Relaxed surfaces of CuGaAlLiS4 (P2221)

Miller indices refer to the conventional cell with roughly a = 5.4 Å, b = 10.4 Å, c = 5.4 Å. A slab's termination, or an adsorbate's site, needn't be the most stable one. Unless it was free, the lattice is the bulk crystal's, which may come from another functional.

A (011) slab (6 Al, 6 Cu, 6 Ga, 6 Li and 24 S atoms), relaxed in r2SCAN+rVV10 with the first 16 atoms held:
48
Lattice="5.3875 0 0 0 11.6989 0 0 0 27.838" pbc="T T F"
S 1.315 6.971 11.847
S 4.073 1.071 11.873
Al 0 2.826 12.414
Ga 2.694 8.707 12.397
S 4.145 4.613 13.003
S 1.355 10.462 13.003
Ga 2.694 0.518 13.608
Al 0 6.4 13.592
S 4.073 8.154 14.132
S 1.315 2.254 14.158
Li 2.694 4.069 14.799
Cu 0 9.932 14.792
S 4.032 0 15.391
S 1.242 5.849 15.391
Cu 0 1.767 15.991
Li 2.694 7.63 15.984
S 1.346 4.456 7.07
S 4.07 10.291 7.095
S 4.12 2.144 8.04
Ga 2.33 6.079 8.122
S 1.307 8.034 8.14
Al 5.062 0.176 8.179
Al 0.001 3.856 8.728
Ga 2.734 9.674 8.775
S 4.118 5.675 9.386
S 1.432 11.495 9.451
Li 2.739 1.724 9.958
Cu 0.042 7.482 9.983
S 1.205 3.39 10.603
S 4.038 9.216 10.621
Li 2.697 5.135 11.237
Cu 0.006 11.001 11.178
S 4.096 3.562 16.637
S 1.276 9.414 16.635
Ga 2.677 11.119 17.139
Al 0 5.329 17.2
S 1.402 1.241 17.726
S 4.146 7.086 17.858
Ga 2.786 2.954 18.424
Al 0.073 8.849 18.499
S 1.423 4.775 18.911
S 4.07 10.637 18.882
Cu 5.076 0.986 19.089
Li 2.559 6.799 19.669
Cu 5.346 3.532 19.842
S 3.73 2.275 20.357
S 1.068 8.446 20.392
Li 2.53 10.164 20.567

A (120) slab (6 Al, 6 Cu, 6 Ga, 6 Li and 24 S atoms), relaxed in r2SCAN+rVV10:
48
Lattice="5.3796 0 0 0 14.9675 0 0 0 23.6336" pbc="T T F"
S 2.759 14.405 6.75
S 2.522 10.408 6.948
S 2.773 3.063 6.989
Li 3.88 12.319 7.055
S 2.706 6.707 7.265
Al 3.709 1.125 7.559
Cu 3.697 8.697 7.695
Ga 3.735 4.858 7.878
Li 1.444 14.147 8.705
Al 1.444 10.478 8.83
Cu 1.537 2.943 8.946
S 0.021 1.178 9.013
S 0.028 12.265 8.953
S 0.168 4.809 9.143
Ga 1.367 6.819 9.111
S 0.069 8.639 9.063
S 2.686 10.52 10.756
Al 4.083 12.267 10.758
S 2.778 14.147 10.809
Ga 4.121 1.004 10.924
S 2.796 2.888 10.881
Cu 4.108 4.8 10.933
S 2.665 6.597 10.987
Li 4.026 8.568 10.964
S 5.355 12.249 12.646
Ga 1.431 2.875 12.709
Li 1.337 10.278 12.67
Cu 1.418 14.046 12.7
S 0.106 0.991 12.752
S 0.089 4.699 12.824
Al 1.393 6.579 12.876
S 5.376 8.326 12.878
Ga 4.056 12.027 14.523
S 2.858 14.037 14.49
S 2.71 2.7 14.621
S 2.759 10.207 14.57
Cu 4.227 0.936 14.687
S 2.718 6.581 14.681
Al 4.134 8.368 14.804
Li 4.134 4.699 14.928
Ga 1.045 13.988 15.755
Cu 1.007 10.149 15.939
Al 1.019 2.753 16.074
S 0.016 12.139 16.369
S 0.083 0.816 16.645
Li 1.19 6.527 16.579
S 5.212 8.438 16.686
S 0.07 4.441 16.884

A (101) slab (6 Al, 6 Cu, 6 Ga, 6 Li and 24 S atoms), relaxed in r2SCAN+rVV10 with the first 16 atoms held:
48
Lattice="7.6135 0 0 0 10.3886 0 0 0 23.7946" pbc="T T F"
S 2.79 2.569 10.922
Al 0.95 3.878 10.94
Li 4.757 3.886 10.94
S 6.642 7.82 10.877
Cu 0.95 9.095 10.94
Ga 4.757 9.108 10.94
S 6.724 2.569 10.959
S 2.872 7.82 11.004
S 0.942 0 12.85
S 4.76 0 12.838
Cu 2.851 1.293 12.844
Ga 6.658 1.28 12.844
S 1.022 5.194 12.77
Al 2.851 6.51 12.844
Li 6.658 6.503 12.844
S 4.68 5.194 12.918
S 6.776 2.449 6.816
S 2.829 7.858 6.846
S 3.038 2.485 7.132
Li 1.021 3.793 7.202
S 6.673 7.771 7.169
Al 5.023 3.33 7.638
Ga 1.033 8.773 7.603
Cu 4.675 8.762 7.631
Cu 6.605 1.511 8.875
S 4.832 5.162 8.906
Li 2.886 6.554 8.875
Ga 2.818 1.278 9.026
Al 6.656 6.487 9.023
S 0.877 0.07 9.077
S 4.764 0.061 9.101
S 0.902 5.212 9.116
S 2.896 2.595 14.747
S 6.628 2.629 14.688
S 2.822 7.842 14.669
Ga 0.894 9.066 14.737
Al 4.745 3.888 14.772
S 6.57 7.848 14.832
Cu 4.666 9.288 14.894
Li 0.99 4.002 14.975
Ga 3.024 0.817 16.108
Cu 6.601 0.91 16.128
Al 6.738 6.147 16.27
S 4.822 5.121 16.644
Li 2.833 6.497 16.641
S 0.996 10.339 16.614
S 4.811 10.3 16.939
S 0.901 5.278 16.988

A (110) slab (6 Al, 6 Cu, 6 Ga, 6 Li and 24 S atoms), relaxed in r2SCAN+rVV10 with the first 16 atoms held:
48
Lattice="5.3796 0 0 0 11.7025 0 0 0 27.8875" pbc="T T F"
S 0 5.183 11.938
S 2.69 11.079 11.853
Al 1.345 3.443 12.435
Ga 4.035 9.326 12.452
S 0.058 1.675 13
S 2.748 7.547 13.082
Al 4.035 5.779 13.647
Ga 1.345 11.599 13.63
S 2.69 4.039 14.144
S 0 9.846 14.229
Li 4.035 2.209 14.83
Cu 1.345 8.074 14.837
S 2.632 0.405 15.448
S 5.321 6.337 15.417
Li 1.345 4.533 16.035
Cu 4.035 10.37 16.028
S 2.708 1.822 7.123
S 5.368 7.738 7.098
S 0.062 4.166 8.05
Al 1.021 6.129 8.089
Ga 3.67 0.222 8.241
S 2.649 9.968 8.168
Ga 1.354 2.456 8.78
Al 4.041 8.32 8.782
S 2.752 6.514 9.39
S 0.078 0.621 9.508
Li 4.074 4.6 9.982
Cu 1.394 10.499 10.026
S 5.299 8.818 10.616
S 2.61 2.884 10.666
Cu 4.033 1.153 11.225
Li 1.351 7.035 11.276
S 2.675 8.619 16.623
S 0.015 2.696 16.707
Al 1.35 0.967 17.231
Ga 3.994 6.852 17.201
S 0.058 10.905 17.803
S 2.769 5.03 17.876
Al 4.146 3.284 18.49
Ga 1.43 9.181 18.485
S 2.724 1.551 18.942
S 0.07 7.329 18.926
Cu 0.996 5.27 19.201
Li 3.866 11.266 19.57
Cu 3.9 8.349 19.964
S 5.102 3.873 20.384
S 2.346 9.682 20.464
Li 1.777 2.914 20.58
